Relaxed structures from a DFT study of interstitial H near the interface of Si3N4 on Si(001)

They can include metastable forms and reference structures, such as a clean host or a free molecule. Learned potentials proposed many of the starting structures, and made any amorphous part.

A periodic cell (H19N72Si163, charge +1), relaxed in HSE06:
254
Lattice="11.5491 0 0 0 11.5491 0 0.5542 0.4135 28.1478" pbc="T T T"
N 6.869 3.531 0.035
Si 6.557 8.948 0.022
N 11.406 5.006 0.127
N 6.539 10.637 0.104
H 0.669 2.381 0.417
H 0.164 5.933 0.392
N 4.055 3.932 0.475
N 4.161 0.227 0.569
Si 9.698 0.444 0.806
Si 9.899 4.556 0.994
Si 9.712 8.475 0.959
Si 5.669 3.8 1.233
Si 2.557 11.543 1.233
Si 2.554 3.59 1.276
Si 2.84 7.774 1.346
Si 5.649 11.41 1.409
Si 5.226 7.843 1.557
Si 9.947 2.366 2.235
Si 2.148 5.753 2.408
Si 9.769 6.4 2.377
Si 5.898 5.817 2.515
Si 9.635 10.202 2.486
Si 5.995 1.911 2.584
Si 2.173 9.675 2.594
Si 2.272 1.826 2.721
Si 5.727 9.685 2.936
Si 8.027 2.162 3.747
Si 0.173 6.069 3.723
Si 0.194 2.161 3.802
Si 7.881 6.059 3.785
Si 0.102 9.897 3.774
Si 4 5.794 3.92
Si 7.832 9.858 3.962
Si 4.156 1.941 4.073
Si 3.853 9.756 4.23
Si 0.183 4.12 5.125
Si 7.933 4.088 5.128
Si 0.167 0.232 5.205
Si 7.899 0.273 5.243
Si 0.169 7.944 5.155
Si 4.051 3.938 5.318
Si 3.959 7.725 5.336
Si 7.859 7.897 5.252
Si 4.009 0.134 5.511
Si 9.828 4.067 6.53
Si 9.814 0.189 6.615
Si 2.064 4.041 6.575
Si 6.026 4.04 6.574
Si 2.025 7.857 6.623
Si 5.94 7.852 6.614
Si 9.812 7.87 6.566
Si 2.014 0.212 6.7
Si 6.018 0.197 6.7
Si 9.814 2.16 7.929
Si 9.815 5.959 7.947
Si 2.039 2.163 7.997
Si 5.981 2.157 7.994
Si 2.055 5.942 7.969
Si 5.971 5.942 7.969
Si 2.068 9.777 7.985
Si 5.976 9.767 7.988
Si 9.809 9.777 7.964
Si 4.01 2.162 9.303
Si 7.912 2.159 9.329
Si 11.713 5.94 9.347
Si 4.011 5.965 9.293
Si 7.889 5.956 9.322
Si 4.021 9.781 9.315
Si 11.688 2.159 9.36
Si 7.888 9.748 9.352
Si 11.718 9.752 9.363
Si 4.017 0.192 10.602
Si 7.893 0.191 10.613
Si 11.716 0.182 10.634
Si 4 4.078 10.688
Si 7.882 4.074 10.725
Si 7.873 7.826 10.749
Si 4.016 7.852 10.706
Si 11.717 4.069 10.751
Si 11.728 7.824 10.756
Si 5.95 0.227 11.928
Si 2.104 0.209 11.962
Si 5.915 4.09 12.05
Si 9.799 11.677 11.974
Si 2.113 4.085 12.103
Si 9.799 4.079 12.099
Si 2.12 7.834 12.128
Si 5.918 7.832 12.108
Si 9.797 7.788 12.116
Si 5.883 2.13 13.317
Si 9.808 2.065 13.271
Si 2.073 9.86 13.333
Si 5.977 9.874 13.283
Si 2.146 2.106 13.356
Si 9.795 9.763 13.36
Si 2.141 5.934 13.607
Si 5.882 5.916 13.566
Si 9.803 5.923 13.601
Si 7.855 2.024 14.531
Si 11.729 2.026 14.596
Si 4.046 10.022 14.574
Si 7.862 9.741 14.684
Si 11.708 9.78 14.716
Si 4.026 2.191 14.792
Si 7.812 5.848 14.926
Si 11.763 5.928 14.991
Si 4.026 5.922 15.119
Si 7.852 11.725 15.925
Si 4.119 8.219 15.974
Si 11.646 11.727 16.021
Si 4.015 0.279 16.128
Si 7.869 3.742 16.081
Si 11.72 3.792 16.099
Si 7.772 7.87 16.152
Si 11.842 7.982 16.247
Si 3.998 3.802 16.571
H 9.62 9.807 17.131
Si 9.688 0.679 17.28
Si 9.8 3.149 17.282
Si 9.745 8.315 17.304
Si 2.357 8.68 17.397
Si 6.031 11.702 17.387
Si 1.994 11.785 17.399
Si 5.904 8.533 17.465
Si 6.173 3.213 17.644
Si 1.812 3.304 17.73
N 6.083 10.134 18.174
N 2.113 10.244 18.258
N 1.632 1.639 18.478
N 6.281 1.552 18.455
N 2.77 7.434 18.552
N 5.649 7.381 18.742
H 6.378 6.677 18.809
N 9.812 3.989 18.872
N 6.654 4.33 18.944
N 1.343 4.519 18.941
H 11.585 7.19 18.891
H 6.823 10.096 18.883
N 4.023 5.098 19.438
Si 4.177 6.832 19.408
N 11.141 9.881 19.436
Si 9.941 11.147 19.391
Si 1.356 7.332 19.538
Si 9.834 8.708 19.611
Si 8.232 4.062 19.665
Si 11.337 4.24 19.753
Si 1.252 10.144 19.786
Si 0.792 1.362 20.039
N 8.767 10.069 20.12
N 10.683 0.862 20.218
Si 6.422 1.693 20.208
Si 5.377 4.3 20.186
Si 2.475 4.894 20.258
H 10.063 1.643 20.393
N 7.829 2.622 20.613
N 1.634 8.728 20.555
N 5.11 2.705 20.7
N 0.514 2.919 20.656
N 1.745 6.329 20.817
N 1.602 11.531 20.8
H 4.004 10.221 20.882
N 9.313 7.759 20.991
H 6.147 8.673 21.028
N 8.399 5.047 21.081
N 4.157 7.165 21.186
N 10.955 5.058 21.265
N 5.999 0.565 21.499
Si 2.58 7.715 21.527
H 6.522 5.788 21.601
Si 8.364 9.213 21.591
N 5.786 5.098 21.667
Si 9.602 6.145 21.678
N 6.638 9.226 21.727
N 3.094 4.373 21.81
N 4.001 10.394 21.887
Si 11.252 3.484 22.034
Si 8.308 3.589 21.986
Si 4.89 1.788 22.144
Si 4.286 5.696 22.202
Si 2.661 11.468 22.213
Si 5.714 10.575 22.279
N 3.177 1.568 22.357
N 9.79 2.771 22.375
H 11.605 8.695 22.441
Si 2.509 3.099 22.818
H 11.012 11.567 22.787
N 11.317 7.945 23.056
N 2.42 8.064 23.119
N 0.827 3.057 23.215
N 8.974 9.532 23.227
N 9.284 6.412 23.414
N 8.004 3.801 23.702
N 5.447 2.021 23.807
Si 9.821 8.077 23.818
N 2.095 10.83 23.79
N 10.885 11.522 23.796
N 8.229 0.937 23.855
Si 9.112 2.405 23.891
N 4.22 5.929 23.917
Si 1.115 7.421 23.941
N 6.065 10.816 23.994
N 1.375 5.782 24.134
H 4.437 7.931 24.237
Si 9.226 11.069 24.169
Si 2.671 9.246 24.305
Si 6.596 0.873 24.431
N 3.088 3.501 24.367
H 0.599 5.259 24.516
Si 8.394 5.319 24.469
Si 2.844 5.167 24.74
N 4.301 8.824 24.697
Si 0.789 11.517 24.741
Si 11.986 2.74 24.826
N 7.044 6.288 24.893
Si 4.486 2.787 25.048
Si 5.497 5.632 25.012
N 10.285 2.503 25.064
N 1.409 8.437 25.325
Si 5.561 9.772 25.276
N 1.301 1.468 25.498
N 10.099 8.395 25.546
N 5.25 4.126 25.784
N 8.807 10.83 25.848
N 11.94 4.062 25.922
N 9.115 4.877 26.009
N 11.889 10.717 26.134
N 6.586 1.011 26.177
Si 10.29 3.702 26.25
Si 11.659 9.038 26.246
N 3.948 1.742 26.323
N 6.979 8.834 26.282
Si 8.82 9.219 26.345
Si 6.765 7.069 26.441
N 2.834 5.24 26.507
N 4.751 10.587 26.508
N 5.189 6.501 26.566
Si 2.338 1.622 26.857
Si 5.069 0.626 27.004
H 4.049 10.041 26.986
Si 8.006 11.931 27.022
Si 1.393 4.609 27.148
Si 4.474 5.034 27.071
H 10.242 3.236 27.638
Si 8.581 5.086 27.671
N 7.786 6.582 27.69
Si 11.98 11.066 27.814
N 9.032 1.316 27.903
N 1.997 3.149 27.991
N 11.594 9.256 28.014
N 2.029 11.891 27.989
H 7.76 2.977 28.123
H 8.378 7.316 28.069
H 2.992 8.332 28.066
N 8.838 8.999 28.056

A periodic cell (H19N72Si163, charge +1), relaxed in HSE06:
254
Lattice="11.5491 0 0 0 11.5491 0 0.5542 0.4135 28.1478" pbc="T T T"
Si 6.555 8.956 0.002
N 6.892 3.543 0.057
N 6.543 10.645 0.103
N 11.492 4.91 0.168
H 0.203 5.877 0.318
N 4.045 3.892 0.455
N 4.155 0.266 0.551
Si 9.718 0.44 0.786
Si 9.712 8.474 0.949
Si 2.634 3.079 0.972
Si 9.954 4.529 0.99
Si 5.67 3.815 1.232
Si 2.549 11.506 1.197
Si 2.854 7.844 1.349
Si 5.647 11.431 1.393
Si 5.23 7.871 1.55
H 2.008 4.695 1.785
Si 9.946 2.357 2.212
Si 9.773 6.396 2.352
Si 5.887 5.841 2.507
Si 9.634 10.207 2.474
Si 6 1.925 2.58
Si 2.15 6.009 2.625
Si 2.175 9.703 2.624
Si 2.244 1.76 2.752
Si 5.728 9.712 2.93
Si 8.036 2.17 3.739
Si 0.166 2.186 3.793
Si 0.108 6.141 3.794
Si 7.883 6.068 3.768
Si 0.09 9.925 3.781
Si 4.051 5.842 3.991
Si 7.835 9.873 3.956
Si 4.157 1.955 4.059
Si 3.869 9.783 4.242
Si 0.181 4.143 5.129
Si 7.929 4.097 5.119
Si 0.164 0.263 5.21
Si 7.899 0.287 5.24
Si 7.856 7.91 5.243
Si 0.145 8.006 5.207
Si 4.046 3.944 5.328
Si 3.977 7.772 5.382
Si 4.014 0.163 5.519
Si 9.821 4.084 6.53
Si 9.809 0.209 6.62
Si 6.028 4.048 6.575
Si 2.059 4.058 6.582
Si 2.023 7.883 6.643
Si 5.959 7.878 6.638
Si 9.788 7.904 6.593
Si 2.014 0.232 6.702
Si 6.024 0.214 6.705
Si 9.81 2.179 7.933
Si 2.037 2.179 8.003
Si 5.985 2.171 8.001
Si 2.054 5.959 7.976
Si 5.971 5.952 7.972
Si 9.81 5.975 7.951
Si 2.068 9.801 7.998
Si 5.983 9.791 8.004
Si 9.797 9.807 7.984
Si 4.01 2.176 9.307
Si 7.913 2.174 9.338
Si 4.011 5.977 9.297
Si 7.887 5.967 9.328
Si 11.709 5.953 9.35
Si 4.022 9.797 9.323
Si 11.685 2.173 9.364
Si 7.885 9.773 9.375
Si 11.715 9.769 9.371
Si 4.017 0.207 10.608
Si 7.891 0.212 10.629
Si 11.714 0.198 10.64
Si 3.999 4.09 10.691
Si 7.882 4.088 10.733
Si 4.015 7.864 10.71
Si 11.715 4.082 10.754
Si 7.871 7.837 10.754
Si 11.726 7.836 10.759
Si 5.946 0.241 11.938
Si 2.103 0.22 11.966
Si 9.8 11.689 11.983
Si 2.112 4.094 12.105
Si 5.913 4.1 12.054
Si 9.799 4.089 12.104
Si 2.119 7.843 12.13
Si 5.916 7.841 12.112
Si 9.796 7.796 12.119
Si 5.88 2.141 13.324
Si 9.808 2.075 13.277
Si 2.072 9.868 13.335
Si 5.976 9.883 13.285
Si 2.146 2.116 13.359
Si 9.795 9.771 13.362
Si 2.141 5.942 13.609
Si 5.88 5.924 13.57
Si 9.803 5.931 13.605
Si 7.854 2.03 14.533
Si 11.729 2.031 14.6
Si 4.045 10.026 14.575
Si 7.862 9.745 14.684
Si 11.707 9.784 14.717
Si 4.023 2.198 14.796
Si 7.811 5.853 14.928
Si 11.763 5.931 14.993
Si 4.025 5.926 15.122
Si 7.852 11.727 15.924
Si 4.119 8.222 15.973
Si 11.644 11.73 16.021
Si 4.014 0.281 16.128
Si 7.868 3.746 16.082
Si 11.72 3.795 16.101
Si 7.771 7.874 16.151
Si 11.841 7.984 16.247
Si 3.996 3.805 16.575
H 9.619 9.809 17.129
Si 9.687 0.679 17.281
Si 9.799 3.15 17.281
Si 9.745 8.317 17.302
Si 2.357 8.679 17.396
Si 6.031 11.701 17.384
Si 1.993 11.785 17.399
Si 5.903 8.533 17.465
Si 6.172 3.212 17.643
Si 1.811 3.303 17.731
N 6.082 10.134 18.172
N 2.111 10.243 18.255
N 6.282 1.55 18.449
N 1.631 1.637 18.476
N 2.769 7.429 18.546
N 5.647 7.377 18.737
H 6.378 6.676 18.807
N 9.809 3.987 18.871
N 6.653 4.327 18.943
N 1.341 4.517 18.938
H 11.584 7.186 18.885
H 6.819 10.097 18.884
N 4.021 5.091 19.433
Si 4.176 6.825 19.404
N 11.14 9.876 19.433
Si 9.939 11.142 19.392
Si 1.355 7.326 19.533
Si 9.833 8.704 19.61
Si 8.23 4.057 19.665
Si 11.335 4.237 19.75
Si 1.25 10.14 19.784
Si 0.79 1.358 20.037
N 8.765 10.063 20.119
N 10.682 0.856 20.217
Si 6.42 1.687 20.204
Si 5.374 4.293 20.183
Si 2.474 4.887 20.257
H 10.062 1.637 20.399
N 1.635 8.723 20.549
N 7.826 2.616 20.611
N 0.51 2.915 20.65
N 5.106 2.696 20.691
N 1.744 6.323 20.811
N 1.601 11.527 20.795
H 4.003 10.222 20.871
N 9.308 7.75 20.983
H 6.138 8.658 21.029
N 8.396 5.04 21.081
N 4.157 7.157 21.181
N 10.953 5.053 21.261
N 5.995 0.555 21.49
Si 2.58 7.707 21.521
H 6.525 5.774 21.599
Si 8.358 9.202 21.586
N 5.785 5.088 21.663
Si 9.601 6.138 21.674
N 6.633 9.216 21.721
N 3.093 4.365 21.808
N 3.998 10.385 21.878
Si 11.251 3.478 22.031
Si 8.306 3.582 21.986
Si 4.888 1.781 22.136
Si 4.287 5.688 22.202
Si 2.659 11.459 22.21
Si 5.709 10.565 22.272
N 3.176 1.56 22.358
N 9.789 2.764 22.369
H 11.603 8.702 22.451
Si 2.506 3.093 22.82
H 11.002 11.559 22.768
N 11.312 7.938 23.047
N 2.417 8.042 23.114
N 0.824 3.041 23.206
N 8.966 9.517 23.223
N 9.283 6.402 23.41
N 8.006 3.791 23.702
N 8.228 0.925 23.842
N 5.457 2.021 23.79
Si 9.818 8.064 23.812
N 2.088 10.807 23.776
N 10.878 11.506 23.777
Si 9.113 2.394 23.886
N 4.227 5.921 23.917
Si 1.108 7.401 23.932
N 6.056 10.805 23.99
N 1.364 5.763 24.118
Si 9.223 11.057 24.157
H 4.426 7.909 24.253
Si 2.664 9.228 24.295
Si 6.595 0.864 24.418
N 3.083 3.498 24.368
H 0.605 5.246 24.547
Si 8.404 5.305 24.471
Si 2.837 5.171 24.741
N 4.295 8.814 24.694
Si 0.78 11.496 24.725
Si 11.986 2.716 24.819
N 7.051 6.266 24.899
Si 4.478 2.762 25.035
Si 5.503 5.608 25.011
N 10.282 2.492 25.06
N 1.405 8.418 25.316
Si 5.566 9.751 25.272
N 1.293 1.435 25.472
N 10.095 8.375 25.541
N 5.236 4.104 25.783
N 8.808 10.818 25.838
N 11.957 4.031 25.918
N 9.133 4.872 26.01
N 11.872 10.695 26.116
N 6.594 0.994 26.165
N 3.946 1.652 26.246
Si 10.308 3.69 26.249
Si 11.655 9.018 26.236
N 6.988 8.817 26.276
Si 8.824 9.209 26.337
Si 6.779 7.048 26.445
N 2.822 5.295 26.493
N 4.795 10.534 26.549
N 5.204 6.482 26.576
Si 2.33 1.601 26.835
H 4.014 10.032 26.943
Si 5.072 0.6 26.975
Si 4.448 5.03 27.05
Si 8.014 11.926 27.01
Si 1.447 4.499 27.155
H 10.24 3.228 27.636
Si 8.615 5.087 27.676
N 7.803 6.577 27.699
N 2.12 3.056 27.845
Si 11.99 11.046 27.794
N 9.043 1.307 27.892
N 11.595 9.239 28.005
N 2.055 11.816 27.95
H 7.77 2.985 28.141
H 8.39 7.321 28.064
H 2.936 8.314 28.089
N 8.837 9.005 28.051

A periodic cell (H19N72Si163, net moment 1 μB), relaxed in HSE06:
254
Lattice="11.5491 0 0 0 11.5491 0 0.5542 0.4135 28.1478" pbc="T T T"
H 7.205 2.571 0.029
Si 6.562 8.959 0.022
N 6.879 3.541 0.065
N 11.426 4.857 0.143
N 6.556 10.648 0.105
H 0.679 2.113 0.336
N 4.178 0.259 0.542
H 0.333 5.672 0.531
N 4.095 4.083 0.551
Si 9.732 0.43 0.783
Si 9.722 8.457 0.95
Si 9.912 4.514 0.993
Si 2.551 0.095 1.176
Si 5.691 3.862 1.267
Si 2.883 7.922 1.414
Si 5.657 11.45 1.392
Si 2.621 4.027 1.508
Si 5.258 7.893 1.593
Si 9.934 2.355 2.24
Si 9.812 6.39 2.361
Si 9.662 10.203 2.471
Si 2.252 2.014 2.598
Si 5.984 1.951 2.593
Si 5.938 5.876 2.567
Si 2.264 6.024 2.646
Si 2.216 9.826 2.63
Si 5.76 9.747 2.947
Si 0.211 2.215 3.779
Si 8.024 2.184 3.752
Si 0.185 6.147 3.778
Si 7.934 6.104 3.803
Si 0.125 9.952 3.783
Si 4.105 2.006 4.029
Si 7.866 9.902 3.967
Si 4.11 5.941 4.065
Si 3.899 9.839 4.261
Si 7.952 4.119 5.132
Si 0.198 4.162 5.127
Si 0.187 0.296 5.201
Si 0.183 8.018 5.192
Si 7.92 0.313 5.255
Si 4.069 3.987 5.323
Si 7.897 7.948 5.267
Si 4.034 7.849 5.438
Si 4.028 0.226 5.515
Si 9.847 4.11 6.536
Si 9.839 0.242 6.622
Si 2.082 4.084 6.578
Si 6.044 4.077 6.581
Si 9.835 7.934 6.598
Si 2.031 0.257 6.703
Si 6.037 0.254 6.707
Si 2.05 7.915 6.65
Si 6.009 7.933 6.676
Si 9.834 2.205 7.94
Si 2.056 2.205 8.002
Si 6.008 2.204 8.009
Si 2.073 5.983 7.974
Si 5.994 5.983 7.977
Si 9.832 6.002 7.954
Si 2.084 9.83 8.005
Si 6.014 9.842 8.027
Si 9.828 9.838 7.988
Si 4.027 2.196 9.307
Si 7.936 2.199 9.345
Si 4.029 5.998 9.297
Si 7.908 5.991 9.332
Si 4.041 9.82 9.327
Si 11.707 2.196 9.369
Si 11.73 5.975 9.352
Si 0.188 9.795 9.382
Si 7.916 9.807 9.386
Si 4.033 0.228 10.611
Si 7.915 0.24 10.641
Si 11.732 0.221 10.65
Si 4.015 4.109 10.691
Si 7.901 4.111 10.737
Si 4.03 7.883 10.711
Si 11.733 4.103 10.758
Si 7.888 7.862 10.756
Si 11.742 7.856 10.762
Si 5.962 0.256 11.94
Si 2.121 0.236 11.972
Si 9.819 11.708 11.994
Si 2.128 4.109 12.108
Si 5.928 4.114 12.055
Si 9.816 4.104 12.109
Si 9.811 7.811 12.121
Si 2.134 7.856 12.133
Si 5.931 7.856 12.112
Si 9.821 2.092 13.285
Si 5.891 2.154 13.325
Si 2.084 9.88 13.337
Si 5.988 9.896 13.285
Si 2.158 2.13 13.364
Si 9.807 9.783 13.366
Si 5.892 5.936 13.57
Si 9.814 5.945 13.608
Si 2.153 5.953 13.611
Si 7.863 2.037 14.535
Si 11.741 2.038 14.604
Si 4.056 10.031 14.577
Si 7.871 9.751 14.685
Si 11.719 9.79 14.718
Si 4.034 2.204 14.8
Si 7.82 5.858 14.93
Si 11.774 5.936 14.995
Si 4.036 5.931 15.123
Si 7.858 11.732 15.923
Si 4.127 8.225 15.974
Si 11.651 11.733 16.022
Si 4.02 0.284 16.129
Si 7.869 3.75 16.085
Si 11.723 3.8 16.104
Si 7.776 7.878 16.151
Si 11.849 7.987 16.247
Si 4 3.807 16.579
H 9.623 9.807 17.13
Si 9.692 0.678 17.283
Si 9.799 3.15 17.281
Si 9.75 8.315 17.3
Si 2.364 8.675 17.396
Si 6.035 11.701 17.383
Si 1.998 11.781 17.399
Si 5.907 8.531 17.47
Si 6.172 3.211 17.646
Si 1.812 3.299 17.731
N 6.088 10.134 18.172
N 2.115 10.237 18.252
N 6.283 1.548 18.448
N 1.633 1.633 18.474
N 2.774 7.422 18.543
N 5.646 7.375 18.74
H 6.385 6.685 18.827
N 9.804 3.985 18.868
N 6.649 4.323 18.946
N 1.339 4.511 18.936
H 11.589 7.178 18.875
H 6.824 10.099 18.885
N 4.02 5.08 19.428
Si 4.177 6.814 19.408
N 11.141 9.865 19.427
Si 9.939 11.13 19.391
Si 1.358 7.317 19.528
Si 9.834 8.692 19.609
Si 8.226 4.049 19.666
Si 11.332 4.231 19.748
Si 1.251 10.129 19.78
Si 0.788 1.349 20.035
N 8.766 10.05 20.116
N 10.681 0.843 20.217
Si 6.416 1.677 20.206
Si 5.369 4.283 20.188
Si 2.473 4.877 20.255
H 10.061 1.621 20.41
N 1.637 8.712 20.544
N 7.823 2.606 20.607
N 0.5 2.906 20.64
N 5.102 2.685 20.691
N 1.741 6.312 20.805
N 1.599 11.516 20.785
H 4.014 10.225 20.85
N 9.303 7.734 20.974
H 6.129 8.649 21.016
N 8.389 5.029 21.08
N 4.154 7.138 21.183
N 10.948 5.045 21.256
N 5.991 0.542 21.485
Si 2.578 7.693 21.521
H 6.512 5.764 21.612
Si 8.352 9.181 21.582
N 5.775 5.075 21.669
Si 9.595 6.125 21.676
N 6.627 9.204 21.707
N 3.086 4.346 21.8
N 3.998 10.367 21.86
Si 11.245 3.469 22.026
Si 8.3 3.57 21.986
Si 4.885 1.767 22.139
Si 4.274 5.667 22.215
Si 2.658 11.436 22.201
N 3.173 1.538 22.348
Si 5.705 10.551 22.27
N 9.783 2.753 22.363
H 11.602 8.683 22.474
H 10.963 11.52 22.731
Si 2.5 3.07 22.816
N 11.306 7.904 23.049
N 2.413 8.008 23.113
N 0.817 3.032 23.192
N 8.951 9.486 23.218
N 9.268 6.384 23.406
N 7.997 3.772 23.697
N 2.071 10.759 23.742
N 10.85 11.462 23.74
N 8.218 0.904 23.825
N 5.456 2.01 23.787
Si 9.809 8.04 23.816
Si 9.105 2.373 23.881
N 4.211 5.887 23.927
Si 1.106 7.367 23.936
N 6.049 10.791 23.985
N 1.367 5.736 24.138
Si 9.203 11.03 24.148
H 4.423 7.883 24.274
Si 2.658 9.198 24.291
Si 6.59 0.851 24.416
N 3.087 3.467 24.355
Si 8.384 5.29 24.472
H 0.618 5.228 24.609
N 4.292 8.802 24.686
Si 0.753 11.447 24.678
Si 11.974 2.696 24.806
Si 2.828 5.124 24.766
N 7.032 6.251 24.893
Si 4.479 2.75 25.043
Si 5.486 5.586 25.027
N 10.269 2.464 25.057
N 1.399 8.394 25.311
Si 5.559 9.74 25.275
N 1.295 1.378 25.366
N 10.083 8.355 25.539
N 5.237 4.083 25.811
N 8.797 10.8 25.828
N 11.937 4.041 25.875
N 9.113 4.856 26.003
N 11.857 10.671 26.093
N 6.595 0.99 26.159
N 3.932 1.638 26.235
Si 10.302 3.685 26.228
Si 11.648 8.993 26.233
N 6.977 8.808 26.276
Si 8.813 9.192 26.338
Si 6.749 7.042 26.439
N 2.819 5.161 26.527
N 5.169 6.479 26.549
N 4.789 10.538 26.538
Si 2.301 1.501 26.753
Si 5.072 0.602 26.979
H 4.032 10.031 26.973
Si 8.02 11.92 27.007
Si 4.452 5.015 27.097
Si 1.425 4.408 27.19
H 10.242 3.236 27.622
N 1.854 2.839 27.746
Si 8.595 5.078 27.67
N 7.778 6.566 27.686
Si 12.007 11.013 27.78
N 9.066 1.292 27.876
N 2.081 11.741 27.913
N 11.595 9.221 27.995
H 8.357 7.309 28.066
H 2.995 8.353 28.14
N 8.84 8.991 28.051
